Relaxed surfaces of Yb3MnCo4Ni (Imma)

Miller indices refer to the conventional cell with roughly a = 5.1 Å, b = 15.4 Å, c = 7.2 Å. A slab's termination, or an adsorbate's site, needn't be the most stable one. Unless it was free, the lattice is the bulk crystal's, which may come from another functional.

A (101) slab with N added as an adsorbate (32 Co, 8 Mn, 1 N, 8 Ni and 24 Yb atoms, net moment 78 μB), relaxed in RPBE with the first 45 atoms held:
73
Lattice="8.9218 0 0 -0.0827 15.5004 0 0 0 23.6873" pbc="T T F"
Yb 5.761 2.385 6.645
Yb 1.637 0.068 6.674
Ni 2.886 2.669 6.745
Yb 1.278 5.112 6.701
Yb 6.096 7.945 6.745
Yb 1.164 10.15 6.704
Yb 5.774 12.75 6.728
Co 2.875 7.611 6.77
Co 7.298 15.28 6.764
Mn 8.18 1.329 8.399
Mn 5.955 5.171 8.409
Co 1.317 7.72 8.432
Mn 3.703 9.121 8.416
Mn 1.447 12.871 8.411
Co 5.753 15.434 8.428
Ni 3.699 1.233 8.506
Co 1.378 2.643 8.54
Co 3.682 3.973 8.521
Co 3.705 6.379 8.504
Co 8.158 6.42 8.534
Co 8.046 11.602 8.513
Co 8.127 14.043 8.497
Co 3.668 14.127 8.524
Co 8.193 3.93 8.594
Ni 8.09 9.053 8.567
Co 5.91 10.395 8.555
Co 3.723 11.671 8.591
Yb 5.898 2.57 9.969
Yb 1.461 5.213 10.045
Yb 5.924 7.753 10.025
Yb 1.402 10.315 9.988
Yb 5.887 12.947 10.021
Yb 1.421 15.49 9.997
Ni 4.455 0.001 10.583
Co 8.907 2.607 10.605
Co 4.428 5.154 10.583
Ni -0.042 7.76 10.605
Co 4.405 10.376 10.61
Co 8.847 12.886 10.577
Yb 2.952 2.548 11.142
Yb 7.411 0.008 11.162
Yb 7.437 5.192 11.218
Yb 2.909 7.772 11.191
Yb 7.365 10.315 11.167
Yb 2.928 12.947 11.199
Co 5.168 3.914 12.618
Co 3.056 5.127 12.632
Co 0.604 11.593 12.594
Co 7.346 12.866 12.637
Ni 5.171 14.198 12.611
Co 3.089 0.032 12.743
Co 5.186 1.221 12.653
Co 0.695 1.38 12.708
Co 0.715 3.777 12.685
Ni 0.731 6.523 12.685
Co 0.667 9.134 12.665
Co 5.13 9.216 12.693
Co 5.211 11.649 12.675
Mn 7.396 2.607 12.787
Mn 5.171 6.461 12.777
Co 7.512 7.826 12.76
Mn 2.884 10.39 12.783
Mn 0.634 14.143 12.79
N 5.767 2.569 13.753
Co 1.569 0.173 14.429
Ni 1.578 5.046 14.434
Co 5.968 7.975 14.428
Yb 7.169 15.381 14.424
Yb 3.35 2.62 14.476
Yb 7.61 5.376 14.527
Yb 2.782 7.674 14.509
Yb 7.487 10.511 14.462
Yb 3.189 13.123 14.482

A (101) slab with N added as an adsorbate (32 Co, 8 Mn, 1 N, 8 Ni and 24 Yb atoms, net moment 78.7 μB), relaxed in RPBE with the first 45 atoms held:
73
Lattice="8.9218 0 0 -0.0827 15.5004 0 0 0 23.6873" pbc="T T F"
Yb 5.761 2.385 6.645
Yb 1.637 0.068 6.674
Ni 2.886 2.669 6.745
Yb 1.278 5.112 6.701
Yb 6.096 7.945 6.745
Yb 1.164 10.15 6.704
Yb 5.774 12.75 6.728
Co 2.875 7.611 6.77
Co 7.298 15.28 6.764
Mn 8.18 1.329 8.399
Mn 5.955 5.171 8.409
Co 1.317 7.72 8.432
Mn 3.703 9.121 8.416
Mn 1.447 12.871 8.411
Co 5.753 15.434 8.428
Ni 3.699 1.233 8.506
Co 1.378 2.643 8.54
Co 3.682 3.973 8.521
Co 3.705 6.379 8.504
Co 8.158 6.42 8.534
Co 8.046 11.602 8.513
Co 8.127 14.043 8.497
Co 3.668 14.127 8.524
Co 8.193 3.93 8.594
Ni 8.09 9.053 8.567
Co 5.91 10.395 8.555
Co 3.723 11.671 8.591
Yb 5.898 2.57 9.969
Yb 1.461 5.213 10.045
Yb 5.924 7.753 10.025
Yb 1.402 10.315 9.988
Yb 5.887 12.947 10.021
Yb 1.421 15.49 9.997
Ni 4.455 0.001 10.583
Co 8.907 2.607 10.605
Co 4.428 5.154 10.583
Ni -0.042 7.76 10.605
Co 4.405 10.376 10.61
Co 8.847 12.886 10.577
Yb 2.952 2.548 11.142
Yb 7.411 0.008 11.162
Yb 7.437 5.192 11.218
Yb 2.909 7.772 11.191
Yb 7.365 10.315 11.167
Yb 2.928 12.947 11.199
Co 5.165 1.341 12.644
Co 5.143 3.833 12.596
Co 3.041 5.115 12.646
Co 0.612 11.568 12.585
Co 7.371 12.875 12.618
Ni 5.144 14.281 12.607
Co 3.083 0.048 12.743
Co 0.721 1.363 12.694
Co 0.725 3.77 12.661
Ni 0.715 6.527 12.682
Co 0.658 9.134 12.67
Co 5.12 9.212 12.683
Co 5.177 11.649 12.679
Mn 7.377 2.571 12.813
Mn 5.16 6.437 12.791
Co 7.494 7.828 12.761
Mn 2.887 10.389 12.78
Mn 0.643 14.116 12.78
N 5.906 12.982 13.808
Co 1.54 0.105 14.429
Ni 1.528 5.076 14.434
Co 5.956 8.003 14.429
Yb 7.341 10.655 14.446
Yb 3.137 2.624 14.484
Yb 7.579 5.388 14.544
Yb 2.776 7.685 14.511
Yb 3.41 13.134 14.508
Yb 7.101 15.118 14.471

A (101) slab (32 Co, 8 Mn, 8 Ni and 24 Yb atoms, net moment 80.5 μB), relaxed in RPBE with the first 45 atoms held:
72
Lattice="8.9218 0 0 -0.0827 15.5004 0 0 0 23.6873" pbc="T T F"
Yb 5.761 2.385 6.645
Yb 1.637 0.068 6.674
Ni 2.886 2.669 6.745
Yb 1.278 5.112 6.701
Yb 6.096 7.945 6.745
Yb 1.164 10.15 6.704
Yb 5.774 12.75 6.728
Co 2.875 7.611 6.77
Co 7.298 15.28 6.764
Mn 8.18 1.329 8.399
Mn 5.955 5.171 8.409
Co 1.317 7.72 8.432
Mn 3.703 9.121 8.416
Mn 1.447 12.871 8.411
Co 5.753 15.434 8.428
Ni 3.699 1.233 8.506
Co 1.378 2.643 8.54
Co 3.682 3.973 8.521
Co 3.705 6.379 8.504
Co 8.158 6.42 8.534
Co 8.046 11.602 8.513
Co 8.127 14.043 8.497
Co 3.668 14.127 8.524
Co 8.193 3.93 8.594
Ni 8.09 9.053 8.567
Co 5.91 10.395 8.555
Co 3.723 11.671 8.591
Yb 5.898 2.57 9.969
Yb 1.461 5.213 10.045
Yb 5.924 7.753 10.025
Yb 1.402 10.315 9.988
Yb 5.887 12.947 10.021
Yb 1.421 15.49 9.997
Ni 4.455 0.001 10.583
Co 8.907 2.607 10.605
Co 4.428 5.154 10.583
Ni -0.042 7.76 10.605
Co 4.405 10.376 10.61
Co 8.847 12.886 10.577
Yb 2.952 2.548 11.142
Yb 7.411 0.008 11.162
Yb 7.437 5.192 11.218
Yb 2.909 7.772 11.191
Yb 7.365 10.315 11.167
Yb 2.928 12.947 11.199
Co 5.142 3.828 12.594
Co 3.034 5.117 12.65
Co 0.605 11.591 12.595
Co 7.339 12.869 12.638
Ni 5.161 14.213 12.624
Co 5.178 1.342 12.656
Co 0.711 1.384 12.69
Co 0.731 3.789 12.667
Ni 0.715 6.529 12.683
Co 0.664 9.135 12.663
Co 5.126 9.224 12.691
Co 5.207 11.659 12.678
Co 3.095 0.046 12.758
Mn 7.38 2.591 12.783
Mn 5.157 6.429 12.793
Co 7.502 7.828 12.762
Mn 2.882 10.392 12.78
Mn 0.627 14.14 12.777
Co 1.543 0.147 14.421
Ni 1.525 5.094 14.445
Co 5.954 7.981 14.423
Yb 7.16 15.32 14.445
Yb 3.133 2.654 14.487
Yb 7.576 5.375 14.544
Yb 2.776 7.694 14.514
Yb 7.484 10.509 14.462
Yb 3.164 13.111 14.487
